Relaxed point defects in NbB (Cmcm)

Each is one defect in a periodic cell, named by the atoms that it adds and removes. Nearby atoms may have rearranged, and its site needn't be the most stable one. Unless it was free, the lattice is the bulk crystal's, which may come from another functional.

Au in place of one Nb atom (AuB30Nb29), relaxed in r2SCAN:
60
Lattice="0 8.744 -3.166 8.2485 4.372 0 0 0 -9.4979" pbc="T T T"
B 1.689 8.172 -11.872
Nb 3.324 10.032 -11.872
Nb 1.654 3.114 -10.275
B 0.003 4.904 -10.278
B 3.293 4.877 -10.288
Nb 0.004 7.501 -10.302
Nb 3.309 7.474 -10.294
Nb 6.603 7.481 -10.277
B 1.699 9.225 -10.258
B 4.964 9.248 -10.286
Au 0.009 1.279 -8.709
B 6.572 3.802 -8.706
B 3.303 3.872 -8.706
B 0 4.009 -8.702
Nb 1.654 5.673 -8.709
Nb 4.928 5.657 -8.705
B 1.662 8.241 -8.696
B 4.953 8.243 -8.703
Nb 3.306 10.012 -8.704
Nb 6.598 10.046 -8.707
Nb 1.654 3.116 -7.134
Nb 4.946 3.103 -7.129
B 0.004 4.906 -7.131
B 3.291 4.879 -7.12
B 6.557 4.854 -7.093
Nb 0.004 7.497 -7.12
Nb 3.307 7.474 -7.121
Nb 6.604 7.485 -7.135
B 1.65 9.262 -7.12
B 4.965 9.251 -7.122
Nb 0.006 1.28 -5.566
B 0.004 3.858 -5.539
B 3.299 3.866 -5.538
B 6.594 3.869 -5.53
Nb 1.65 5.641 -5.539
Nb 4.95 5.643 -5.538
B 1.662 8.234 -5.546
B 4.959 8.236 -5.543
Nb 3.302 10.011 -5.54
Nb 6.604 10.012 -5.54
Nb 1.65 3.1 -3.957
Nb 4.947 3.099 -3.955
B 0.004 4.879 -3.958
B 3.297 4.878 -3.957
B 6.606 4.89 -3.954
Nb 3.315 7.472 -3.951
Nb 6.607 7.474 -3.955
B 1.699 9.222 -3.988
B 4.961 9.25 -3.958
Nb 0.005 7.486 -3.944
B 0.005 3.86 -2.371
B 3.301 3.858 -2.373
B 6.595 3.861 -2.381
Nb 1.656 5.626 -2.369
Nb 4.954 5.639 -2.375
B 4.956 8.229 -2.372
Nb 6.605 9.998 -2.369
Nb 0.003 1.277 -2.342
Nb 4.947 3.103 -0.784
B 6.558 4.85 -0.821

One Nb vacancy (B30Nb29), relaxed in r2SCAN:
59
Lattice="0 8.744 -3.166 8.2485 4.372 0 0 0 -9.4979" pbc="T T T"
B 1.622 8.295 -11.875
Nb 3.331 10.017 -11.873
Nb 1.629 3.079 -10.262
B 0 4.895 -10.277
B 3.281 4.859 -10.289
Nb 6.619 7.449 -10.265
Nb 0 7.532 -10.322
Nb 3.298 7.472 -10.298
B 4.968 9.231 -10.286
B 1.65 9.26 -10.3
B 3.292 3.854 -8.708
B 6.628 3.924 -8.708
Nb 4.915 5.645 -8.708
Nb 1.645 5.664 -8.711
B 1.659 8.241 -8.71
B 4.956 8.225 -8.707
B 8.245 8.316 -8.708
Nb 3.303 10.003 -8.709
Nb 6.598 10.037 -8.71
Nb 1.63 3.083 -7.15
Nb 4.949 3.101 -7.132
B 0 4.894 -7.136
B 3.279 4.862 -7.124
B 6.597 4.889 -7.136
Nb -0.001 7.488 -7.122
Nb 3.302 7.466 -7.123
Nb 6.619 7.454 -7.15
B 1.655 9.25 -7.122
B 4.968 9.235 -7.126
Nb 0.001 1.271 -5.559
B 0 3.848 -5.544
B 3.288 3.853 -5.548
B 6.588 3.869 -5.544
Nb 1.644 5.637 -5.54
Nb 4.944 5.632 -5.541
B 1.659 8.235 -5.534
B 4.961 8.225 -5.55
Nb 3.303 10 -5.538
Nb 6.604 10.008 -5.541
Nb 1.646 3.094 -3.957
Nb 4.942 3.093 -3.957
B 0.001 4.872 -3.957
B 3.29 4.869 -3.957
B 6.593 4.879 -3.956
Nb 3.305 7.471 -3.951
Nb 6.603 7.467 -3.957
B 4.961 9.239 -3.959
Nb 0.002 7.521 -3.927
B 1.651 9.257 -3.948
Nb 0 1.271 -2.353
B 3.289 3.846 -2.365
B 0.001 3.851 -2.367
B 6.59 3.862 -2.37
Nb 1.651 5.628 -2.369
Nb 4.946 5.629 -2.372
B 4.959 8.217 -2.366
Nb 6.601 9.999 -2.369
Nb 4.951 3.1 -0.784
B 6.599 4.886 -0.782

One B vacancy (B29Nb30), relaxed in r2SCAN:
59
Lattice="0 8.744 -3.166 8.2485 4.372 0 0 0 -9.4979" pbc="T T T"
B 1.657 8.222 -11.872
Nb 3.289 10.012 -11.872
B 0 4.92 -10.353
Nb 1.641 3.109 -10.293
B 3.297 4.883 -10.29
Nb 0 7.467 -10.291
Nb 3.302 7.468 -10.283
Nb 6.608 7.481 -10.29
B 1.649 9.246 -10.286
B 4.95 9.253 -10.289
Nb -0.001 1.217 -8.705
B 3.265 3.855 -8.705
B 6.59 3.851 -8.705
Nb 1.625 5.619 -8.705
Nb 4.949 5.638 -8.705
B 1.641 8.231 -8.708
B 4.98 8.23 -8.707
Nb 3.298 10.017 -8.709
Nb 6.625 9.99 -8.706
Nb 1.643 3.107 -7.12
Nb 4.949 3.096 -7.12
B 0.001 4.923 -7.059
B 3.299 4.881 -7.123
B 6.6 4.875 -7.121
Nb 0.001 7.47 -7.121
Nb 3.299 7.474 -7.129
Nb 6.606 7.482 -7.122
B 1.648 9.253 -7.127
B 4.949 9.255 -7.124
Nb -0.001 1.279 -5.539
B 0 3.876 -5.549
B 3.299 3.862 -5.546
B 6.609 3.859 -5.542
Nb 1.654 5.65 -5.531
Nb 4.957 5.646 -5.545
B 1.649 8.235 -5.54
B 4.951 8.234 -5.548
Nb 3.29 10.019 -5.537
Nb 6.594 10.022 -5.531
Nb 1.649 3.111 -3.958
Nb 4.954 3.098 -3.962
B -0.001 4.884 -3.956
B 3.312 4.879 -3.958
B 6.602 4.881 -3.96
Nb 0 7.472 -3.96
Nb 3.306 7.471 -3.959
Nb 6.601 7.482 -3.958
B 1.649 9.248 -3.957
B 4.94 9.25 -3.958
Nb 0 1.274 -2.376
B 0 3.873 -2.367
B 3.298 3.863 -2.371
B 6.599 3.864 -2.374
Nb 4.956 5.647 -2.371
Nb 1.652 5.65 -2.384
B 4.952 8.232 -2.367
Nb 6.593 10.021 -2.384
Nb 4.942 3.103 -0.791
B 6.597 4.876 -0.791
